Relaxed surfaces of PdCdAs4O12 (P-31m)

Miller indices refer to the conventional cell with roughly a = 4.8 Å, c = 9.6 Å. A slab's termination, or an adsorbate's site, needn't be the most stable one. Unless it was free, the lattice is the bulk crystal's, which may come from another functional.

A (0001) slab (16 As, 4 Cd, 48 O and 4 Pd atoms), relaxed in r2SCAN:
72
Lattice="4.8443 0 0 0 8.3905 0 0 0 33.5618" pbc="T T F"
Pd 4.834 0 7.61
O 1.87 0 8.436
O 3.901 1.616 8.46
O 1.493 2.586 8.5
O 4.247 4.195 8.535
O 1.493 5.804 8.5
O 3.901 6.775 8.46
As 2.393 1.441 9.536
As 0.023 2.839 9.511
As 0.023 5.552 9.511
As 2.393 6.95 9.536
O 3.033 0 10.481
O 0.882 1.544 10.548
O 3.342 2.609 10.545
O 3.342 5.781 10.545
O 0.882 6.847 10.548
O 0.625 4.195 10.596
Cd 4.823 0 11.991
Cd 2.443 4.195 11.982
O 1.828 0 13.406
O 3.931 1.581 13.409
O 1.511 2.616 13.411
O 4.245 4.195 13.414
O 1.511 5.774 13.411
O 3.931 6.809 13.409
As 2.421 1.398 14.431
As 0.001 2.797 14.433
As 0.001 5.594 14.433
As 2.421 6.992 14.431
O 3.045 0 15.445
O 0.899 1.557 15.446
O 3.323 2.635 15.447
O 0.623 4.195 15.448
O 3.323 5.755 15.447
O 0.899 6.834 15.446
Pd 4.842 0 16.782
Pd 2.424 4.195 16.78
O 1.799 0 18.114
O 3.943 1.56 18.116
O 1.523 2.639 18.116
O 4.221 4.195 18.117
O 1.523 5.752 18.116
O 3.943 6.831 18.116
As 2.421 1.398 19.129
As 0 2.797 19.131
As 0 5.594 19.131
As 2.421 6.992 19.129
O 3.021 0 20.149
O 0.911 1.579 20.151
O 3.335 2.614 20.153
O 0.594 4.195 20.157
O 3.335 5.777 20.153
O 0.911 6.811 20.151
Cd 4.823 0 21.58
Cd 2.444 4.195 21.57
O 1.796 0 22.966
O 3.924 1.586 23.017
O 1.54 2.652 23.015
O 1.54 5.739 23.015
O 3.924 6.804 23.017
O 4.233 4.195 23.082
As 0.029 2.755 24.026
As 0.029 5.636 24.026
As 2.399 1.357 24.051
As 2.399 7.034 24.051
O 3.018 0 25.027
O 0.929 1.609 25.062
O 3.365 2.579 25.102
O 0.552 4.195 25.126
O 3.365 5.811 25.102
O 0.929 6.781 25.062
Pd 2.432 4.195 25.952

A (0001) slab (16 As, 4 Cd, 48 O and 4 Pd atoms), relaxed in r2SCAN with the first 36 atoms held:
72
Lattice="4.8443 0 0 0 8.3905 0 0 0 32.1359" pbc="T T F"
Pd 0 0 11.985
Pd 2.422 4.195 11.985
O 1.801 0 13.318
O 3.944 1.559 13.318
O 1.522 2.636 13.318
O 4.223 4.195 13.318
O 1.522 5.755 13.318
O 3.944 6.831 13.318
As 2.422 1.398 14.333
As 0 2.797 14.333
As 0 5.594 14.333
As 2.422 6.992 14.333
O 3.02 0 15.355
O 0.912 1.579 15.355
O 3.334 2.616 15.355
O 0.598 4.195 15.355
O 3.334 5.775 15.355
O 0.912 6.811 15.355
Cd 0 0 16.781
Cd 2.422 4.195 16.781
O 1.824 0 18.207
O 3.932 1.579 18.207
O 1.51 2.616 18.207
O 4.246 4.195 18.207
O 1.51 5.775 18.207
O 3.932 6.811 18.207
As 2.422 1.398 19.229
As 0 2.797 19.229
As 0 5.594 19.229
As 2.422 6.992 19.229
O 3.044 0 20.244
O 0.9 1.559 20.244
O 3.322 2.636 20.244
O 0.622 4.195 20.244
O 3.322 5.755 20.244
O 0.9 6.831 20.244
Cd 4.835 0 7.197
Cd 2.413 4.195 7.197
O 1.845 0 8.58
O 3.92 1.597 8.583
O 1.498 2.598 8.583
O 4.267 4.195 8.58
O 1.498 5.792 8.583
O 3.92 6.793 8.583
As 2.42 1.398 9.621
As 4.842 2.798 9.621
As 4.842 5.593 9.621
As 2.42 6.993 9.621
O 3.049 0 10.629
O 0.893 1.55 10.627
O 3.315 2.646 10.626
O 0.627 4.195 10.629
O 3.315 5.745 10.626
O 0.893 6.841 10.627
Pd 0.175 0 21.574
Pd 2.597 4.195 21.574
O 2.079 0 22.719
O 4.262 1.493 22.677
O 1.84 2.703 22.677
O 4.501 4.195 22.719
O 1.84 5.688 22.677
O 4.262 6.898 22.677
As 2.741 1.369 23.829
As 0.319 2.827 23.829
As 0.319 5.564 23.829
As 2.741 7.022 23.829
O 1.221 1.584 24.695
O 3.644 2.612 24.695
O 3.644 5.779 24.695
O 1.221 6.807 24.695
O 3.341 0 24.763
O 0.918 4.195 24.763

A (10-13) slab (40 As, 10 Cd, 120 O and 10 Pd atoms), relaxed in r2SCAN:
180
Lattice="9.6885 0 0 -2.4221 15.8236 0 0 0 27.9966" pbc="T T F"
O -0.837 15.276 7.284
O 4.036 15.339 7.279
O 1.674 14.644 7.719
O 6.462 14.618 7.66
O 0.737 1.893 7.911
O 5.547 1.895 7.919
Cd 7.321 12.726 8.057
As 0.243 0.297 8.189
As 5.075 0.276 8.163
O 8.786 5.348 8.408
O 3.944 5.352 8.409
O -0.352 13.033 8.613
O 4.465 13.042 8.625
As 0.19 14.839 8.689
As 4.939 14.804 8.697
Pd 7.326 2.554 8.846
O 3.393 0.724 8.908
O 8.269 0.687 8.874
Pd 2.495 2.574 8.856
O 1.589 4.539 8.929
O 6.431 4.546 8.937
O 2.906 7.764 8.881
O 7.778 7.769 8.889
As 2.556 6.162 9.254
As 7.405 6.171 9.258
O 6.392 11.583 9.586
O 1.578 11.668 9.647
O -1.405 15.421 9.607
O 3.461 15.476 9.623
As 0.04 4.928 9.864
As 4.89 4.94 9.867
O 4.186 3.244 9.964
O 9.029 3.231 9.956
O 0.919 6.552 9.976
O 5.765 6.57 9.97
Cd -0.139 8.607 10.116
Cd 4.646 8.61 10.106
O -0.856 10.836 10.191
O 3.991 10.842 10.228
As 0.128 12.45 10.324
As 4.891 12.461 10.296
O 0.759 14.206 10.321
O 5.654 14.19 10.297
O 3.401 5.743 10.739
O 8.245 5.735 10.74
O 1.471 1.959 11.009
O 6.32 1.979 11.007
O -1.463 12.913 11.144
O 1.843 9.576 11.226
O 6.691 9.576 11.221
As 2.468 11.312 11.159
As 7.33 11.293 11.166
O 3.398 12.925 11.226
O 0.646 4.441 11.519
O 5.487 4.453 11.526
Pd 2.456 14.951 11.531
Pd 7.298 14.957 11.543
O 8.761 1.148 11.648
O 3.923 1.151 11.654
As -0.015 2.735 11.66
As 4.828 2.744 11.661
O 5.812 12.07 11.848
O 0.945 12.077 11.925
O -0.907 8.336 12.215
O 3.936 8.336 12.215
As 2.393 1.657 12.531
As 7.235 1.659 12.53
O 3.325 3.248 12.566
O 8.174 3.246 12.566
O -0.625 15.732 12.596
O 4.217 15.734 12.591
Cd 2.408 5.364 12.741
Cd 7.254 5.361 12.742
O 1.515 7.527 12.843
O 6.36 7.527 12.842
O 3.081 10.832 12.836
O 7.932 10.835 12.833
As 2.422 9.117 12.901
As 7.268 9.111 12.901
O 0.898 2.451 13.244
O 5.743 2.456 13.245
O 1.518 14.498 13.536
O 6.361 14.493 13.535
O -0.574 6.259 13.805
O 4.27 6.257 13.802
As 0.008 7.998 13.766
As 4.848 7.997 13.763
O 0.908 9.611 13.813
O 5.754 9.612 13.811
Pd 0.008 11.631 14.002
Pd 4.838 11.623 13.997
O 2.998 1.173 14.198
O 7.843 1.171 14.194
O -0.908 13.642 14.188
O 3.939 13.643 14.185
As -0.002 15.257 14.236
As 4.839 15.256 14.233
O 3.328 8.755 14.463
O 8.174 8.761 14.464
O 1.525 4.974 14.755
O 6.371 4.979 14.756
As 2.424 14.136 15.097
As 7.267 14.143 15.098
O 1.766 12.422 15.163
O 6.602 12.418 15.166
O -1.514 15.727 15.157
O 3.331 15.727 15.156
Cd 0.014 2.069 15.257
Cd 4.86 2.066 15.259
O 3.944 4.182 15.433
O 8.783 4.184 15.433
O 0.629 7.52 15.408
O 5.471 7.522 15.403
As 0.033 5.771 15.469
As 4.875 5.774 15.468
O 0.91 14.918 15.784
O 5.753 14.918 15.784
O 3.902 11.177 16.074
O -0.966 11.184 16.151
As 2.44 4.686 16.338
As 7.283 4.695 16.34
O 3.345 6.279 16.345
O 8.196 6.283 16.351
O 1.781 2.977 16.473
O 6.622 2.99 16.48
Pd 2.391 8.303 16.468
Pd 7.237 8.297 16.456
O 1.449 10.329 16.773
As 2.378 11.942 16.84
As 7.205 11.961 16.833
O -1.844 13.678 16.778
O 3.004 13.678 16.773
O 6.309 10.341 16.855
O 0.948 5.452 16.992
O 5.797 5.471 16.99
O 3.868 1.687 17.26
O 8.712 1.695 17.259
O 4.087 9.048 17.679
O -0.807 9.064 17.703
As -0.044 10.793 17.703
As 4.718 10.804 17.675
O 0.856 12.412 17.771
O 5.703 12.418 17.808
Cd 0.2 14.645 17.893
Cd 4.986 14.648 17.883
O 1.504 0.861 18.028
O 6.35 0.878 18.023
O 3.082 4.186 18.036
O 7.928 4.199 18.043
As 2.379 2.49 18.132
As 7.228 2.502 18.135
O 1.385 7.778 18.377
O 6.251 7.833 18.392
O 3.268 11.586 18.352
O -1.546 11.671 18.413
As -0.136 1.259 18.742
As 4.713 1.269 18.746
O 0.837 2.884 19.062
O 5.679 2.891 19.07
Pd 4.773 4.857 19.143
O -1 6.744 19.126
O 3.875 6.707 19.091
O 1.94 15.49 19.118
O 6.758 15.485 19.11
Pd -0.057 4.876 19.154
As 4.656 8.415 19.311
As -0.093 8.451 19.302
O 0.381 10.212 19.374
O 5.198 10.221 19.386
O 3.325 2.078 19.59
O 8.171 2.082 19.592
As 7.025 7.133 19.811
As 2.194 7.155 19.837
Cd 7.214 10.528 19.943
O 1.722 5.536 20.081
O 6.531 5.538 20.089
O 3.172 8.61 20.281
O 8.073 8.636 20.339
O 0.81 7.915 20.72
O 5.683 7.978 20.715

A (10-12) slab (16 As, 4 Cd, 48 O and 4 Pd atoms), relaxed in r2SCAN:
72
Lattice="4.8443 0 0 0 12.7431 0 0 0 26.0654" pbc="T T F"
O 1.461 2.744 7.237
O 0.462 0.278 7.265
O 3.907 9.047 7.293
O 2.951 6.561 7.362
As 0.082 1.777 7.925
O 3.948 3.405 7.894
O 1.553 9.699 7.932
As 2.534 8.072 7.985
Cd 2.235 11.944 8.247
Pd 4.737 5.564 8.294
O 3.291 1.229 8.552
O 0.881 7.534 8.589
As 2.423 2.854 8.73
As 0.029 9.169 8.784
O 1.785 4.543 9.138
O 4.263 10.864 9.177
O 0.932 1.944 9.463
O 3.364 8.29 9.526
O 3.942 5.583 10.322
O 1.518 11.897 10.402
O 3.063 3.033 10.454
O 0.672 9.339 10.512
As 2.418 4.69 10.847
As 0.007 10.994 10.915
O 1.526 6.276 11.148
O 3.94 12.564 11.197
Cd 4.815 1.942 11.525
Pd 2.415 8.308 11.502
O 0.92 4.045 11.681
O 3.337 10.332 11.72
As 0.01 5.618 11.934
As 2.431 11.908 11.993
O 4.224 7.294 12.339
O 1.831 0.853 12.399
O 3.344 4.715 12.439
O 0.913 11.029 12.523
O 1.508 8.309 13.542
O 3.922 1.879 13.625
O 0.59 5.742 13.665
O 3.041 12.043 13.725
As 2.411 0.976 14.131
As 4.834 7.43 14.071
O 3.929 9.005 14.345
O 1.501 2.549 14.383
Cd 2.451 4.653 14.539
Pd 0.006 11.029 14.563
O 0.895 0.318 14.916
O 3.325 6.774 14.867
As 2.414 8.343 15.149
As 0.003 1.904 15.217
O 4.203 3.561 15.61
O 1.749 9.999 15.552
O 3.324 1.011 15.742
O 0.904 7.441 15.662
O 3.902 11.048 16.538
O 1.49 4.65 16.601
O 0.637 2.052 16.926
O 3.002 8.473 16.887
As 4.842 3.741 17.334
As 2.392 10.168 17.28
O 3.975 5.365 17.512
O 1.54 11.804 17.475
Pd 2.528 1.03 17.77
Cd 0.186 7.394 17.817
As 2.34 4.817 18.139
O 0.868 9.639 18.133
As 4.732 11.265 18.079
O 3.317 3.19 18.17
O 4.314 0.033 18.702
O 0.96 3.85 18.827
O 1.96 6.316 18.799
O 3.358 10.291 18.771

A (11-24) slab (32 As, 8 Cd, 96 O and 8 Pd atoms), relaxed in r2SCAN:
144
Lattice="8.3905 0 0 0 13.6328 0 0 0 26.9474" pbc="T T F"
O 0 7.692 7.046
O 0 0.796 7.083
O 2.497 5.447 7.272
O 5.893 5.447 7.272
O 2.493 8.133 7.406
O 5.898 8.133 7.406
O 2.556 12.223 7.405
O 5.834 12.223 7.405
O 2.474 1.287 7.481
O 5.916 1.287 7.481
Cd 0 3.23 7.674
As 1.434 6.666 7.673
As 6.956 6.666 7.673
Pd 0 10.049 7.667
As 1.444 13.424 7.745
As 6.947 13.424 7.745
O 0 5.495 7.844
O 0 12.243 7.879
Cd 4.195 5.113 8.773
O 4.195 9.691 8.797
O 4.195 2.822 8.875
Pd 4.195 11.979 8.961
As 2.805 8.539 9.12
As 5.586 8.539 9.12
O 1.558 9.907 9.077
O 6.832 9.907 9.077
As 2.799 1.682 9.201
As 5.592 1.682 9.201
O 1.587 3.052 9.161
O 6.803 3.052 9.161
O 1.525 0.296 9.443
O 6.866 0.296 9.443
O 1.551 7.137 9.375
O 6.839 7.137 9.375
O 4.195 7.379 9.426
O 4.195 0.514 9.475
O 0 11.42 10.61
O 0 4.529 10.657
O 2.641 11.613 10.767
O 5.75 11.613 10.767
O 2.625 4.75 10.856
O 5.766 4.75 10.856
O 2.638 8.913 10.918
O 5.752 8.913 10.918
As 1.406 10.27 10.887
As 6.984 10.27 10.887
O 2.654 2.043 11.006
O 5.736 2.043 11.006
As 1.408 3.396 10.966
As 6.983 3.396 10.966
Cd 0 6.821 11.025
Pd 0 13.631 11.003
O 0 2.234 11.223
O 0 9.123 11.167
O 4.195 13.148 12.288
O 4.195 6.26 12.364
O 1.567 13.341 12.507
O 6.824 13.341 12.507
Pd 4.195 1.736 12.604
As 2.801 5.109 12.635
As 5.59 5.109 12.635
O 1.586 6.477 12.591
O 6.804 6.477 12.591
Cd 4.195 8.547 12.608
As 2.799 11.991 12.558
As 5.592 11.991 12.558
O 1.589 10.607 12.665
O 6.802 10.607 12.665
O 1.562 3.747 12.75
O 6.828 3.747 12.75
O 4.195 3.953 12.939
O 4.195 10.845 12.877
O 0 1.211 14.009
O 0 7.952 14.07
O 2.633 1.417 14.197
O 5.757 1.417 14.197
As 1.394 0.055 14.313
As 6.996 0.055 14.313
Pd 0 3.428 14.343
O 2.607 8.19 14.283
O 5.784 8.19 14.283
Cd 0 10.249 14.34
O 2.628 5.455 14.441
O 5.762 5.455 14.441
As 1.397 6.806 14.39
As 6.994 6.806 14.39
O 2.609 12.32 14.357
O 5.781 12.32 14.357
O 0 12.537 14.583
O 0 5.649 14.659
O 4.195 2.93 15.724
O 4.195 9.674 15.781
O 1.541 3.121 15.942
O 6.85 3.121 15.942
Pd 4.195 5.166 15.945
Cd 4.195 11.976 15.922
As 2.788 1.768 15.982
As 5.603 1.768 15.982
O 1.557 9.884 16.03
O 6.833 9.884 16.03
O 1.571 0.414 16.092
O 6.82 0.414 16.092
As 2.789 8.526 16.061
As 5.601 8.526 16.061
O 1.554 7.184 16.181
O 6.836 7.184 16.181
O 4.195 0.635 16.291
O 4.195 7.377 16.337
O 0 4.65 17.473
O 2.67 4.868 17.504
O 5.72 4.868 17.504
O 0 11.418 17.521
O 2.644 11.66 17.573
O 5.746 11.66 17.573
As 1.397 3.482 17.746
As 6.994 3.482 17.746
O 2.608 2.112 17.787
O 5.783 2.112 17.787
As 1.391 10.258 17.827
As 7 10.258 17.827
O 2.637 8.89 17.87
O 5.753 8.89 17.87
Pd 0 6.818 17.986
O 0 2.342 18.073
Cd 0 0.051 18.174
O 0 9.106 18.151
O 4.195 6.554 19.068
O 4.195 13.302 19.104
As 2.751 5.373 19.203
As 5.639 5.373 19.203
Cd 4.195 1.935 19.274
Pd 4.195 8.748 19.281
As 2.761 12.13 19.274
As 5.629 12.13 19.274
O 1.721 3.878 19.466
O 6.67 3.878 19.466
O 1.639 6.574 19.542
O 6.751 6.574 19.542
O 1.702 10.664 19.541
O 6.688 10.664 19.541
O 1.698 13.35 19.675
O 6.693 13.35 19.675
O 4.195 4.368 19.865
O 4.195 11.105 19.901
